Relaxed surfaces of MgCdTe2 (R3m)

Miller indices refer to the conventional cell with roughly a = 4.6 Å, c = 22.4 Å. A slab's termination, or an adsorbate's site, needn't be the most stable one. Unless it was free, the lattice is the bulk crystal's, which may come from another functional.

A (01-18) slab (7 Cd, 7 Mg and 14 Te atoms), relaxed in r2SCAN+rVV10 with the first 12 atoms held:
28
Lattice="4.5847 0 0 0 12.9558 0 0 0 28.1642" pbc="T T F"
Cd 2.292 3.202 11.786
Te 0 4.846 11.822
Mg 2.292 9.698 11.812
Te 0 11.285 11.766
Te 2.292 1.602 14.11
Mg 0 6.453 14.1
Te 2.292 8.041 14.055
Cd 0 12.913 14.074
Te 0 4.796 16.343
Mg 2.292 3.208 16.388
Cd 2.292 9.668 16.363
Te 0 11.312 16.398
Te 0 4.918 7.012
Te 0 11.509 7.028
Mg 2.292 3.652 7.762
Cd 2.292 10.177 7.799
Cd 0 6.374 9.399
Mg 0 12.886 9.437
Te 2.292 1.534 9.508
Te 2.292 8.045 9.569
Te 2.292 1.52 18.595
Cd 0 6.339 18.748
Te 2.292 8.012 18.658
Mg 0 12.872 18.755
Cd 2.292 3.634 20.391
Mg 2.292 10.124 20.406
Te 0 11.416 21.096
Te 0 4.95 21.193

A (11-20) slab (7 Cd, 7 Mg and 14 Te atoms), relaxed in r2SCAN+rVV10:
28
Lattice="7.9216 0 0 -2.6535 7.4846 0 0 0 28.1342" pbc="T T F"
Te 2.597 6.595 6.93
Te -0.099 2.838 7.019
Mg 7.614 0.217 7.74
Cd 2.303 3.976 7.751
Cd 1.415 7.403 9.339
Mg -1.234 3.694 9.387
Te 4.061 2.752 9.512
Te -1.272 6.486 9.527
Te 0.01 2.756 11.745
Te 2.718 6.522 11.732
Cd 2.682 3.692 11.8
Mg -2.563 7.446 11.809
Te 4.058 2.763 14.067
Mg -1.233 3.691 14.067
Te -1.275 6.48 14.067
Cd 1.392 7.422 14.067
Cd 2.682 3.692 16.334
Mg -2.563 7.446 16.325
Te 0.01 2.756 16.389
Te 2.718 6.522 16.402
Te 4.061 2.752 18.622
Te -1.272 6.486 18.607
Mg -1.234 3.694 18.747
Cd 1.415 7.403 18.795
Mg 7.614 0.217 20.394
Cd 2.303 3.976 20.383
Te -0.099 2.838 21.115
Te 2.597 6.595 21.204

A (10-14) slab (10 Cd, 10 Mg and 20 Te atoms), relaxed in r2SCAN+rVV10 with the first 20 atoms held:
40
Lattice="9.1527 0 0 0 9.1695 0 0 0 30.5928" pbc="T T F"
Te 0.038 2.292 12.042
Te 0.038 6.877 12.042
Te 4.559 2.292 12.081
Te 4.559 6.877 12.081
Cd 0.007 0 13.686
Mg 4.608 0 13.668
Cd 0.007 4.585 13.686
Mg 4.608 4.585 13.668
Te 2.334 0 15.281
Te 6.855 0 15.32
Te 2.334 4.585 15.281
Te 6.855 4.585 15.32
Cd 2.303 2.292 16.925
Mg 6.905 2.292 16.907
Cd 2.303 6.877 16.925
Mg 6.905 6.877 16.907
Te 4.631 2.292 18.519
Te 4.631 6.877 18.519
Te -0.001 2.292 18.558
Te -0.001 6.877 18.558
Cd 4.612 4.583 8.593
Te 7.234 4.582 8.714
Te 6.712 9.168 8.719
Te 2.417 0 8.848
Te 2 4.585 8.803
Mg 9.118 0.001 9.868
Mg 2.369 2.289 10.383
Cd 6.782 2.289 10.353
Mg 2.369 6.881 10.382
Cd 6.782 6.876 10.351
Mg 0.028 4.644 20.21
Mg 0.026 9.111 20.208
Cd 4.621 4.675 20.257
Cd 4.62 9.079 20.256
Mg 2.399 2.293 20.675
Te 2.282 4.701 21.803
Te 2.281 9.053 21.801
Te 6.929 0.328 21.862
Te 6.931 4.257 21.864
Cd 6.936 6.877 22.005

A (01-15) slab (5 Cd, 5 Mg and 10 Te atoms), relaxed in r2SCAN+rVV10 with the first 8 atoms held:
20
Lattice="4.5847 0 0 2.2924 9.9768 0 0 0 28.1149" pbc="T T F"
Te 2.292 5.701 11.602
Mg 4.585 4.166 12.011
Te 4.585 9.423 13.133
Cd 2.292 7.814 13.476
Te 4.585 3.067 14.574
Mg 2.292 1.533 14.982
Te 2.292 6.789 16.104
Cd 4.585 5.181 16.447
Te 2.292 4.715 7.063
Cd 4.585 3.663 8.123
Te 4.585 8.307 8.434
Mg 2.292 6.843 8.884
Cd 2.292 0.293 10.294
Te 4.585 1.97 10.356
Te 2.292 0.344 17.534
Mg 2.292 8.795 18.017
Cd 2.292 2.718 18.821
Te 4.585 4.183 19.267
Mg 4.585 6.739 20.29
Te 2.292 8.097 20.715
